Relaxed crystal structures

VS2Br2 (P-1), relaxed in r2SCAN+rVV10:
{"group": "P-1", "cell": {"a": 6.498, "b": 6.508, "c": 7.081, "alpha": 88.58, "beta": 112.66, "gamma": 120.31}, "sites": [["V", "2i", 0.1347, 0.3681, 0.0013], ["S", "2i", 0.1455, 0.5602, 0.297], ["S", "2i", 0.2012, 0.7363, 0.883], ["Br", "2i", 0.2397, 0.0829, 0.2343], ["Br", "2i", 0.3453, 0.3282, 0.7662]]}

VSCl (C2/m), relaxed in r2SCAN+rVV10:
{"group": "C2/m", "cell": {"a": 11.964, "b": 3.467, "c": 5.88, "beta": 100.32}, "sites": [["V", "4i", 0.2482, 0, 0.2905], ["S", "4i", 0.3738, 0, 0.6305], ["Cl", "4i", 0.1401, 0, 0.8783]]}

VSCl (C2/m), relaxed in r2SCAN+U+rVV10:
{"group": "C2/m", "cell": {"a": 11.984, "b": 3.485, "c": 5.892, "beta": 100.35}, "sites": [["V", "4i", 0.2486, 0, 0.2907], ["S", "4i", 0.3744, 0, 0.6311], ["Cl", "4i", 0.1403, 0, 0.8782]]}

VS4I (P-1), relaxed in r2SCAN+rVV10:
{"group": "P-1", "cell": {"a": 6.062, "b": 6.87, "c": 7.608, "alpha": 96.54, "beta": 102.5, "gamma": 101.17}, "sites": [["V", "2i", 0.2505, 0.0007, 0.4994], ["S", "2i", 0.0186, 0.8484, 0.6861], ["S", "2i", 0.0839, 0.2817, 0.5816], ["S", "2i", 0.4193, 0.9548, 0.2398], ["S", "2i", 0.4757, 0.7676, 0.6027], ["I", "2i", 0.2514, 0.4774, 0.0223]]}

K2VS2F (P-3m1), relaxed in r2SCAN+rVV10:
{"group": "P-3m1", "cell": {"a": 3.672, "c": 20.311}, "sites": [["K", "1a", 0, 0, 0], ["K", "1b", 0, 0, 0.5], ["K", "2d", "1/3", "2/3", 0.1529], ["V", "2d", "1/3", "2/3", 0.6735], ["S", "2c", 0, 0, 0.2631], ["S", "2d", "1/3", "2/3", 0.3899], ["F", "2d", "1/3", "2/3", 0.9236]]}

CaVOS2 (C2/m), relaxed in r2SCAN+rVV10:
{"group": "C2/m", "cell": {"a": 11.284, "b": 3.514, "c": 8.072, "beta": 90.74}, "sites": [["Ca", "4i", 0.237, 0, 0.3024], ["V", "2a", 0, 0, 0], ["V", "2d", 0, 0.5, 0.5], ["O", "4i", 0.3472, 0, 0.5573], ["S", "4i", 0.0489, 0, 0.7058], ["S", "4i", 0.361, 0, 0.9602]]}

Na2VS2F (P-3m1), relaxed in r2SCAN+rVV10:
{"group": "P-3m1", "cell": {"a": 3.475, "c": 9.139}, "sites": [["Na", "2d", "1/3", "2/3", 0.3624], ["V", "1a", 0, 0, 0], ["S", "2d", "1/3", "2/3", 0.8481], ["F", "1b", 0, 0, 0.5]]}

VS2I2 (P-1), relaxed in r2SCAN+rVV10:
{"group": "P-1", "cell": {"a": 6.79, "b": 6.773, "c": 7.802, "alpha": 116.99, "beta": 87.25, "gamma": 117.97}, "sites": [["V", "2i", 0.1256, 0.3724, 0.4991], ["S", "2i", 0.0519, 0.6606, 0.7806], ["S", "2i", 0.2222, 0.6794, 0.3909], ["I", "2i", 0.181, 0.179, 0.7393], ["I", "2i", 0.4178, 0.2267, 0.2617]]}

Na3VOS3 (Pnma), relaxed in r2SCAN+rVV10:
{"group": "Pnma", "cell": {"a": 5.837, "b": 9.593, "c": 11.771}, "sites": [["Na", "4c", 0.2351, 0.25, 0.1308], ["Na", "8d", 0.2521, 0.0433, 0.8703], ["V", "4c", 0.1543, 0.25, 0.5471], ["O", "4c", 0.3711, 0.25, 0.9474], ["S", "4c", 0.2484, 0.25, 0.3678], ["S", "8d", 0.2296, 0.5587, 0.1258]]}
